Relaxed crystal structures

ZrIn3 (I4/mmm), relaxed in r2SCAN+rVV10:
{"group": "I4/mmm", "cell": {"a": 4.306, "c": 18.954}, "sites": [["Zr", "4e", 0, 0, 0.1192], ["In", "4c", 0, 0.5, 0], ["In", "4d", 0, 0.5, 0.25], ["In", "4e", 0, 0, 0.3762]]}

Y2ZrSb2 (I4/mmm), relaxed in r2SCAN+rVV10:
{"group": "I4/mmm", "cell": {"a": 4.315, "c": 28.947}, "sites": [["Zr", "4c", 0, 0.5, 0], ["Sb", "4e", 0, 0, 0.0772], ["Y", "4e", 0, 0, 0.1947], ["Sb", "4e", 0, 0, 0.3004], ["Y", "4e", 0, 0, 0.4023]]}

Zr3S4 (I4/mmm), relaxed in r2SCAN+rVV10:
{"group": "I4/mmm", "cell": {"a": 5.161, "c": 10.162}, "sites": [["Zr", "2b", 0, 0, 0.5], ["Zr", "4d", 0, 0.5, 0.25], ["S", "4c", 0, 0.5, 0], ["S", "4e", 0, 0, 0.2361]]}

BaZr2S4 (I4/mmm), relaxed in r2SCAN+rVV10:
{"group": "I4/mmm", "cell": {"a": 5.098, "c": 25.685}, "sites": [["Zr", "4c", 0, 0.5, 0], ["S", "2a", 0, 0, 0], ["S", "2b", 0, 0, 0.5], ["Zr", "4e", 0, 0, 0.1014], ["S", "8g", 0, 0.5, 0.1018], ["S", "4e", 0, 0, 0.1991], ["Ba", "4e", 0, 0, 0.318]]}

BaZr2SeS3 (I4/mmm), relaxed in r2SCAN+rVV10:
{"group": "I4/mmm", "cell": {"a": 5.098, "c": 26.323}, "sites": [["Zr", "4c", 0, 0.5, 0], ["S", "2a", 0, 0, 0], ["S", "2b", 0, 0, 0.5], ["Zr", "4e", 0, 0, 0.0978], ["S", "8g", 0, 0.5, 0.0993], ["Se", "4e", 0, 0, 0.1989], ["Ba", "4e", 0, 0, 0.3202]]}

BaZr2TeS3 (I4/mmm), relaxed in r2SCAN+rVV10:
{"group": "I4/mmm", "cell": {"a": 5.112, "c": 27.422}, "sites": [["Zr", "4c", 0, 0.5, 0], ["S", "2a", 0, 0, 0], ["S", "2b", 0, 0, 0.5], ["Zr", "4e", 0, 0, 0.0928], ["S", "8g", 0, 0.5, 0.0954], ["Te", "4e", 0, 0, 0.1988], ["Ba", "4e", 0, 0, 0.3258]]}

SrZr2TeS3 (I4/mmm), relaxed in r2SCAN+rVV10:
{"group": "I4/mmm", "cell": {"a": 5.087, "c": 26.748}, "sites": [["Zr", "4c", 0, 0.5, 0], ["S", "2a", 0, 0, 0], ["S", "2b", 0, 0, 0.5], ["Zr", "4e", 0, 0, 0.0958], ["S", "8g", 0, 0.5, 0.0981], ["Te", "4e", 0, 0, 0.203], ["Sr", "4e", 0, 0, 0.3272]]}

KZr2TeS3 (I4/mmm), relaxed in r2SCAN+rVV10:
{"group": "I4/mmm", "cell": {"a": 5.123, "c": 27.885}, "sites": [["Zr", "4c", 0, 0.5, 0], ["S", "2a", 0, 0, 0], ["S", "2b", 0, 0, 0.5], ["Zr", "4e", 0, 0, 0.1031], ["S", "8g", 0, 0.5, 0.0923], ["Te", "4e", 0, 0, 0.199], ["K", "4e", 0, 0, 0.3265]]}

CsZr2TeS3 (I4/mmm), relaxed in r2SCAN+rVV10:
{"group": "I4/mmm", "cell": {"a": 5.187, "c": 28.984}, "sites": [["Zr", "4c", 0, 0.5, 0], ["S", "2a", 0, 0, 0], ["S", "2b", 0, 0, 0.5], ["Zr", "4e", 0, 0, 0.0976], ["S", "8g", 0, 0.5, 0.0884], ["Te", "4e", 0, 0, 0.1905], ["Cs", "4e", 0, 0, 0.3237]]}

BaZr2TeSe3 (I4/mmm), relaxed in r2SCAN+rVV10:
{"group": "I4/mmm", "cell": {"a": 5.33, "c": 27.852}, "sites": [["Zr", "4c", 0, 0.5, 0], ["Se", "2a", 0, 0, 0], ["Se", "2b", 0, 0, 0.5], ["Zr", "4e", 0, 0, 0.0962], ["Se", "8g", 0, 0.5, 0.0985], ["Te", "4e", 0, 0, 0.1998], ["Ba", "4e", 0, 0, 0.3232]]}
